Relaxed crystal structures

Cr3(BO3)2 (P2/m), relaxed in r2SCAN+U:
{"group": "P2/m", "cell": {"a": 9.039, "b": 2.973, "c": 5.026, "beta": 96.85}, "sites": [["Cr", "1b", 0, 0.5, 0], ["Cr", "2n", 0.3364, 0.5, -0.1847], ["B", "2m", 0.2592, 0, 0.2849], ["O", "2m", 0.1077, 0, 0.207], ["O", "2m", 0.3559, 0, 0.0917], ["O", "2m", 0.3138, 0, 0.5502]]}

Cr2B2O5 (Cmmm), relaxed in r2SCAN+U:
{"group": "Cmmm", "cell": {"a": 12.452, "b": 18.323, "c": 3.017}, "sites": [["Cr", "4h", 0.1113, 0, 0.5], ["Cr", "4f", 0.25, 0.25, 0.5], ["B", "8p", 0.102, 0.1451, 0], ["O", "8p", 0.1196, 0.0713, 0], ["O", "8p", 0.1862, 0.1926, 0], ["O", "4i", 0, 0.1747, 0]]}

Cr3O4 (P-1), relaxed in r2SCAN+U:
{"group": "P-1", "cell": {"a": 2.972, "b": 5.054, "c": 5.36, "alpha": 108.09, "beta": 93, "gamma": 91.7}, "sites": [["Cr", "1g", 0, 0.5, 0.5], ["Cr", "2i", 0.2574, 0.2429, -0.0256], ["O", "2i", 0.7812, 0.1665, 0.1939], ["O", "2i", 0.2514, 0.6361, 0.214]]}

Cr3O4 (P-1), relaxed in HSE06:
{"group": "P-1", "cell": {"a": 2.963, "b": 5.037, "c": 5.351, "alpha": 108.08, "beta": 92.93, "gamma": 91.7}, "sites": [["Cr", "1g", 0, 0.5, 0.5], ["Cr", "2i", 0.2571, 0.243, -0.0251], ["O", "2i", 0.7804, 0.1663, 0.1927], ["O", "2i", 0.2517, 0.6357, 0.2129]]}

Cr2B2O5 (P-1), relaxed in r2SCAN+U:
{"group": "P-1", "cell": {"a": 3.288, "b": 6.105, "c": 9.579, "alpha": 102.88, "beta": 90.91, "gamma": 91.16}, "sites": [["Cr", "2i", 0.7485, 0.1975, 0.3647], ["Cr", "2i", 0.1923, 0.3697, 0.107], ["B", "2i", 0.5924, 0.6784, 0.3576], ["B", "2i", 0.2427, 0.8758, 0.1743], ["O", "2i", 0.1938, 0.6909, 0.0663], ["O", "2i", 0.0885, 0.0828, 0.1796], ["O", "2i", 0.5941, 0.4703, 0.2705], ["O", "2i", 0.46, 0.8605, 0.3003], ["O", "2i", 0.7117, 0.728, 0.4965]]}

Y2CrO4 (I4/mmm), relaxed in r2SCAN+U:
{"group": "I4/mmm", "cell": {"a": 3.905, "c": 11.612}, "sites": [["Y", "4e", 0, 0, 0.3474], ["Cr", "2a", 0, 0, 0], ["O", "4c", 0, 0.5, 0], ["O", "4d", 0, 0.5, 0.25]]}
